Relaxed point defects in C21Sc17Ta4Ti4 (P-1)

Each is one defect in a periodic cell, named by the atoms that it adds and removes. Nearby atoms may have rearranged, and its site needn't be the most stable one. Unless it was free, the lattice is the bulk crystal's, which may come from another functional.

O in place of one C atom (C62OSc51Ta12Ti12, net moment 4.6 μB), relaxed in r2SCAN:
138
Lattice="6.6822 -5.5748 -0.0121 -10.2836 -5.5591 -0.0066 -17.9004 -9.3149 -19.3726" pbc="T T T"
Sc -18.837 -16.156 -19.071
Sc -24.492 -16.15 -19.072
Sc -19.862 -10.587 -19.062
C -20.691 -17.421 -18.66
C -16.062 -11.859 -18.651
C -21.718 -11.86 -18.644
Ta -23.378 -13.289 -18.333
Ta -17.727 -13.305 -18.324
Ta -12.072 -13.309 -18.328
C -25.229 -14.335 -17.764
C -19.572 -14.333 -17.771
C -13.916 -14.341 -17.78
Sc -21.422 -15.585 -17.388
Sc -15.765 -15.596 -17.394
Sc -16.797 -10.026 -17.382
Sc -19.726 -18.172 -16.714
Sc -20.751 -12.605 -16.698
Sc -15.097 -12.614 -16.714
C -16.968 -13.857 -16.355
C -11.312 -13.861 -16.361
C -22.631 -13.847 -16.344
Ti -18.826 -14.895 -15.75
Ti -13.168 -14.904 -15.763
Ti -14.189 -9.309 -15.768
C -20.478 -16.314 -15.468
C -14.825 -16.33 -15.472
C -15.868 -10.771 -15.446
Sc -12.06 -12.039 -15.051
Sc -16.694 -17.596 -15.048
Sc -17.719 -12.045 -15.036
C -19.685 -13.3 -14.718
C -14.028 -13.287 -14.749
C -8.38 -13.294 -14.74
Sc -15.979 -14.584 -14.438
Sc -17.02 -9.015 -14.426
Sc -11.36 -9.019 -14.418
C -17.851 -15.817 -13.999
C -18.883 -10.274 -14.027
C -13.228 -10.285 -14.029
Ta -20.526 -11.734 -13.686
Ta -14.862 -11.706 -13.734
Ta -9.232 -11.736 -13.689
C -11.074 -12.745 -13.155
C -16.727 -12.791 -13.12
C -12.11 -7.158 -13.132
Sc -12.933 -14.009 -12.771
Sc -13.965 -8.438 -12.759
Sc -18.579 -14.012 -12.742
Sc -17.932 -11.022 -12.015
Sc -12.28 -11.017 -12.017
Sc -6.64 -11.041 -12.021
C -19.764 -12.309 -11.732
C -14.14 -12.252 -11.725
C -8.474 -12.253 -11.731
Ti -10.329 -13.304 -11.158
Ti -15.86 -13.217 -11.203
Ti -11.358 -7.729 -11.155
C -12.016 -14.761 -10.919
O -7.528 -9.289 -10.877
C -13.047 -9.183 -10.904
Sc -14.971 -10.455 -10.362
Sc -9.362 -10.502 -10.352
Sc -3.661 -10.485 -10.382
C -16.787 -11.824 -10.083
C -11.146 -11.818 -10.063
C -5.511 -11.78 -10.091
Sc -13.059 -13.004 -9.695
Sc -7.413 -13.009 -9.702
Sc -8.452 -7.424 -9.682
C -4.738 -8.656 -9.374
C -16.024 -8.627 -9.316
C -10.363 -8.631 -9.324
Sc -6.563 -9.966 -9.064
Sc -17.842 -9.96 -9.027
Sc -12.19 -9.959 -9.019
C -14.124 -11.259 -8.479
C -8.446 -11.236 -8.505
C -9.475 -5.699 -8.486
Ti -5.528 -7.162 -8.262
Ti -10.159 -12.724 -8.236
Ti -11.179 -7.14 -8.227
C -7.368 -8.194 -7.686
C -1.718 -8.187 -7.652
C -13.02 -8.167 -7.647
Sc -14.864 -9.411 -7.369
Sc -9.22 -9.423 -7.37
Sc -3.567 -9.438 -7.38
Sc -7.533 -11.997 -6.639
Sc -8.571 -6.44 -6.625
Sc -2.919 -6.445 -6.625
C -9.4 -13.267 -6.244
C -10.424 -7.699 -6.233
C -4.773 -7.716 -6.24
Ta -12.274 -8.697 -5.696
Ta -6.613 -8.708 -5.712
Ta -0.966 -8.707 -5.699
C -8.272 -10.18 -5.351
C -2.612 -10.185 -5.358
C -3.641 -4.612 -5.341
Sc -10.129 -11.427 -4.957
Sc -4.475 -11.431 -4.964
Sc -5.497 -5.866 -4.949
C -7.456 -7.15 -4.663
C -1.806 -7.154 -4.653
C -13.115 -7.14 -4.651
Sc -9.427 -8.407 -4.344
Sc -3.776 -8.413 -4.347
Sc -4.802 -2.841 -4.336
C -5.645 -9.697 -3.923
C -6.667 -4.127 -3.916
C -1.012 -4.132 -3.915
Ti -7.29 -11.102 -3.655
Ti -8.318 -5.538 -3.643
Ti -2.663 -5.542 -3.64
C -10.182 -6.593 -3.024
C -4.528 -6.6 -3.026
C 1.125 -6.606 -3.022
Sc -6.398 -7.837 -2.687
Sc -0.745 -7.841 -2.683
Sc -1.769 -2.27 -2.675
Sc -4.7 -10.422 -2.007
Sc -5.727 -4.854 -1.997
Sc -0.073 -4.857 -1.996
C -7.576 -6.111 -1.602
C -1.921 -6.116 -1.602
C 3.733 -6.124 -1.601
Ta -9.417 -7.129 -1.07
Ta -3.762 -7.135 -1.069
Ta 1.896 -7.135 -1.079
C -5.432 -8.593 -0.733
C 0.222 -8.605 -0.726
C -0.803 -3.029 -0.721
Sc -1.627 -9.86 -0.322
Sc -2.651 -4.29 -0.311
Sc 3.003 -4.295 -0.316
C -10.277 -5.556 -0.007
C -4.622 -5.559 -0.009
C 1.033 -5.566 -0.011
